Relaxed surfaces of Mg16BiSb7N24 (Pm)

Miller indices refer to the conventional cell with roughly a = 8.0 Å, b = 10.3 Å, c = 8.0 Å, beta = 95.6°. A slab's termination, or an adsorbate's site, needn't be the most stable one. Unless it was free, the lattice is the bulk crystal's, which may come from another functional.

A (010) slab (1 Bi, 16 Mg, 24 N and 7 Sb atoms), relaxed in r2SCAN with the first 16 atoms held:
48
Lattice="7.9879 0 0 0.7428 7.9576 0 0 0 23.1223" pbc="T T F"
N 4.358 1.136 10.627
N 1.018 1.747 10.618
N 0.721 5.113 10.617
N 5.387 5.712 10.626
Mg 2.894 2.632 10.729
Mg 7.656 3.333 10.715
Mg 7.257 6.612 10.727
Mg 4.036 7.309 10.704
Mg 1.835 5.304 12.344
Mg 0.68 0.67 12.353
Mg 5.477 1.345 12.367
Mg 5.099 4.596 12.354
N 2.846 7.106 12.373
N 6.566 3.11 12.461
N 3.207 3.738 12.46
N 7.554 7.698 12.471
N 4.316 1.148 7.337
N 1.011 1.775 7.333
N 0.695 5.126 7.333
N 5.377 5.755 7.336
Mg 2.866 2.531 7.404
Mg 7.759 3.349 7.401
Mg 7.233 6.509 7.405
Mg 4.136 7.328 7.394
Sb 0.739 0.741 8.954
Sb 5.374 1.324 8.956
N 6.373 3.106 8.96
N 3.236 3.887 8.964
Sb 5.103 4.719 8.955
Sb 1.75 5.304 8.954
N 2.751 7.085 8.951
N 7.604 7.866 8.964
N 4.234 1.191 14.132
N 1.074 1.894 14.132
Sb 2.932 2.758 14.139
Sb 7.574 3.311 14.135
N 0.6 5.086 14.135
N 5.482 5.777 14.135
Sb 7.301 6.69 14.137
Bi 3.898 7.275 14.158
Mg 0.64 0.585 15.727
Mg 5.586 1.355 15.696
Mg 5.093 4.477 15.718
Mg 1.931 5.329 15.748
N 6.561 3.105 15.784
N 3.212 3.79 15.763
N 7.541 7.724 15.763
N 2.81 7.134 15.9

A (101) slab (2 Bi, 32 Mg, 48 N and 14 Sb atoms), relaxed in r2SCAN with the first 48 atoms held:
96
Lattice="10.2778 0 0 0 11.8131 0 0 0 23.2164" pbc="T T F"
N 0 1.967 9.895
N 5.139 5.009 9.92
N 0 7.946 9.947
N 5.139 10.916 9.919
N 3.491 1.923 10.004
N 6.786 1.923 10.004
N 1.746 4.929 9.954
N 8.532 4.929 9.954
N 3.502 7.842 9.996
N 6.776 7.842 9.996
N 1.657 10.775 10.033
N 8.62 10.775 10.033
Mg 1.752 0.956 10.603
Sb 5.139 1.037 10.568
Mg 8.526 0.956 10.603
Mg 3.414 3.912 10.606
Mg 6.864 3.912 10.606
Bi 0 4.021 10.564
Mg 1.774 6.89 10.604
Sb 5.139 6.946 10.566
Mg 8.504 6.89 10.604
Mg 3.403 9.819 10.601
Mg 6.875 9.819 10.601
Sb 0 9.893 10.574
N 5.139 0.906 12.612
N 5.139 6.815 12.611
N 0 9.757 12.622
N 1.648 1.051 12.688
N 8.63 1.051 12.688
N 0 3.878 12.73
N 3.492 3.99 12.697
N 6.786 3.99 12.697
N 1.658 6.931 12.687
N 8.62 6.931 12.687
N 3.5 9.89 12.683
N 6.777 9.89 12.683
Sb 0 7.805 13.243
Sb 0 1.918 13.282
Mg 3.391 2.002 13.29
Mg 6.887 2.002 13.29
Sb 5.139 4.878 13.258
Mg 1.765 4.955 13.326
Mg 8.513 4.955 13.326
Mg 3.39 7.907 13.293
Mg 6.888 7.907 13.293
Sb 5.139 10.78 13.257
Mg 1.765 10.865 13.252
Mg 8.513 10.865 13.252
N 1.671 1.047 7.539
N 5.139 0.982 7.5
N 8.606 1.047 7.539
N 0 3.927 7.515
N 3.48 4.006 7.527
N 6.797 4.006 7.527
N 5.139 6.887 7.494
N 1.663 6.968 7.532
N 8.615 6.968 7.532
N 0 9.842 7.555
N 3.474 9.914 7.558
N 6.804 9.914 7.558
Sb 0 2.002 7.839
Mg 3.425 2.009 7.835
Mg 6.853 2.009 7.835
Mg 1.719 4.963 7.78
Mg 8.558 4.963 7.78
Mg 3.425 7.914 7.832
Mg 6.852 7.914 7.832
Sb 5.139 4.97 7.858
Sb 0 7.916 7.883
Mg 1.719 10.865 7.858
Sb 5.139 10.875 7.859
Mg 8.558 10.865 7.858
N 0 2.027 15.326
N 5.139 5 15.298
N 0 7.869 15.275
N 5.139 10.903 15.29
N 3.538 1.915 15.394
N 6.739 1.915 15.394
N 1.626 4.846 15.427
N 8.652 4.846 15.427
N 3.528 7.81 15.397
N 6.75 7.81 15.397
N 1.67 10.796 15.371
N 8.608 10.796 15.371
Mg 1.777 0.961 15.596
Mg 8.501 0.961 15.596
Mg 3.393 3.903 15.621
Mg 6.884 3.903 15.621
Mg 1.765 6.845 15.6
Mg 8.512 6.845 15.6
Mg 3.394 9.812 15.587
Mg 6.884 9.812 15.587
Sb 5.139 1.002 16.234
Sb 0 3.95 16.249
Sb 5.139 6.912 16.242
Bi 0 9.865 16.319

A (10-1) slab (2 Bi, 32 Mg, 48 N and 14 Sb atoms), relaxed in r2SCAN with the first 48 atoms held:
96
Lattice="10.2778 0 0 0 10.7618 0 0 0 24.4635" pbc="T T F"
N 5.139 0.674 10.194
N 5.139 6.054 10.191
Mg 1.752 8.063 10.243
Mg 8.526 8.063 10.243
N 1.658 0.598 10.31
N 8.62 0.598 10.31
Mg 1.774 2.681 10.27
Sb 5.139 2.719 10.327
Mg 8.504 2.681 10.27
N 1.648 5.978 10.336
N 8.63 5.978 10.336
Sb 5.139 8.098 10.324
Sb 0 0.042 11.184
N 3.502 3.289 11.223
N 6.776 3.289 11.223
Sb 0 5.383 11.204
N 3.491 8.662 11.211
N 6.786 8.662 11.211
N 0 3.337 11.327
Mg 3.391 5.375 11.287
Mg 6.887 5.375 11.287
N 0 8.77 11.255
Mg 3.39 10.753 11.286
Mg 6.888 10.753 11.286
N 0 0.662 13.137
Mg 3.403 2.682 13.199
Mg 6.875 2.682 13.199
N 0 5.934 13.164
Mg 3.414 8.059 13.199
Mg 6.864 8.059 13.199
N 3.5 0.601 13.269
N 6.777 0.601 13.269
Sb 0 2.71 13.273
N 3.492 5.968 13.276
N 6.786 5.968 13.276
Bi 0 8.101 13.308
Mg 1.765 0.031 14.244
Sb 5.139 0.026 14.159
Mg 8.513 0.031 14.244
N 1.657 3.25 14.156
N 8.62 3.25 14.156
Mg 1.765 5.337 14.24
Mg 8.513 5.337 14.24
Sb 5.139 5.406 14.163
N 1.746 8.71 14.216
N 8.532 8.71 14.216
N 5.139 3.364 14.297
N 5.139 8.744 14.296
N 0 0.548 7.347
N 3.48 0.626 7.39
N 6.798 0.626 7.39
Bi 0 2.564 7.415
N 0 6.018 7.379
N 3.477 6.032 7.401
N 6.8 6.032 7.401
Mg 3.419 2.611 7.505
Mg 6.859 2.611 7.505
Mg 3.4 8.012 7.491
Mg 6.878 8.012 7.491
Sb 0 7.909 7.572
Sb 5.139 0.078 8.203
Sb 5.139 5.471 8.199
N 1.656 8.694 8.236
N 8.622 8.694 8.236
Mg 1.768 0 8.266
Mg 8.51 0 8.266
N 1.717 3.334 8.275
N 8.561 3.334 8.275
Mg 1.765 5.394 8.275
Mg 8.512 5.394 8.275
N 5.139 3.401 8.37
N 5.139 8.778 8.366
N 5.139 0.701 16.124
N 5.139 6.086 16.125
Mg 1.75 2.691 16.227
Mg 8.527 2.691 16.227
N 1.654 6.007 16.24
N 8.623 6.007 16.24
N 1.652 0.63 16.263
N 8.626 0.63 16.263
Sb 5.139 2.77 16.284
Mg 1.768 8.073 16.251
Mg 8.509 8.073 16.251
Sb 5.139 8.153 16.289
Sb 0 5.219 16.905
Sb 0 10.589 16.912
Mg 3.397 5.308 16.988
Mg 6.88 5.308 16.988
Mg 3.398 10.685 16.993
Mg 6.88 10.685 16.993
N 0 3.335 17.122
N 3.473 3.325 17.08
N 6.804 3.325 17.08
N 0 8.702 17.125
N 3.483 8.703 17.111
N 6.794 8.703 17.111

A (11-1) slab (2 Bi, 32 Mg, 48 N and 14 Sb atoms), relaxed in r2SCAN with the first 32 atoms held:
96
Lattice="10.7618 0 0 5.3777 11.8541 0 0 0 23.1479" pbc="T T F"
Sb 5.352 2.03 10.677
Sb 10.734 2.028 10.68
N 4.777 3.894 10.722
N 10.172 3.898 10.732
Mg 2.696 4.013 10.71
Mg 8.081 4.004 10.704
N 7.37 7.933 10.719
Sb 5.336 7.968 10.658
Sb 10.756 7.958 10.675
N 4.779 9.841 10.727
N 10.162 9.819 10.744
Mg 8.077 9.956 10.715
Mg 13.459 9.961 10.75
N 2.014 1.961 10.797
N 7.396 1.962 10.796
N 12.802 7.897 10.782
N 4.708 1.064 12.358
N 10.088 1.063 12.36
Mg 5.346 4.913 12.432
N 7.43 4.944 12.417
Mg 10.802 4.915 12.429
N 12.889 5.05 12.409
N 4.716 6.995 12.351
N 10.205 6.981 12.375
Mg 5.386 10.856 12.436
Mg 10.764 10.857 12.437
N 7.478 10.982 12.421
N 12.851 10.985 12.437
Sb 2.664 0.998 12.473
Sb 8.043 0.997 12.475
Bi 8.039 6.91 12.5
Sb 13.43 6.927 12.47
N 2.065 2.044 7.321
N 7.443 2.032 7.325
N 4.722 3.972 7.311
N 10.098 3.97 7.313
N 12.786 7.863 7.259
N 7.467 7.957 7.303
N 4.808 9.897 7.279
N 10.105 9.885 7.332
Mg 5.444 2.086 7.441
Mg 10.831 2.089 7.436
Mg 5.466 7.987 7.417
Mg 10.789 7.978 7.426
Bi 13.543 9.758 7.399
Sb 2.829 3.796 7.539
Sb 8.206 3.788 7.54
Sb 8.204 9.721 7.541
N 7.454 4.934 8.942
N 12.836 4.937 8.942
Mg 13.47 6.889 8.947
N 7.456 10.87 8.94
Mg 2.703 0.965 8.958
Mg 8.087 0.964 8.972
Mg 5.381 4.982 9.005
Mg 10.766 4.979 9.005
Mg 8.085 6.886 8.954
Mg 5.378 10.913 9.003
Mg 10.754 10.91 9.022
N 12.819 10.886 8.995
N 4.778 1.04 9.086
N 10.168 1.042 9.083
N 4.78 6.964 9.067
N 10.161 6.955 9.1
N 2.095 1.993 14.065
N 7.477 1.974 14.078
Mg 2.695 3.972 14.147
N 12.888 7.918 14.075
Mg 5.4 2.067 14.193
Mg 10.778 2.07 14.191
Mg 8.074 3.948 14.162
N 4.761 4.012 14.221
N 10.145 4.019 14.198
Mg 5.36 8.011 14.216
N 7.435 7.973 14.177
Mg 10.81 8.004 14.205
Mg 8.078 9.929 14.169
N 10.152 9.946 14.216
Mg 13.452 9.909 14.162
N 4.757 9.967 14.219
Sb 5.523 5.166 15.607
Sb 10.894 5.162 15.601
Sb 5.519 11.111 15.614
Sb 10.896 11.099 15.616
Mg 8.141 0.935 15.726
Mg 2.76 0.967 15.723
Mg 13.515 6.855 15.725
N 4.757 0.998 15.834
N 10.136 1.007 15.838
N 7.417 4.991 15.836
N 12.784 4.975 15.837
N 4.745 6.908 15.848
Mg 8.142 6.881 15.769
N 10.141 6.918 15.83
N 7.411 10.941 15.854
N 12.786 10.909 15.857
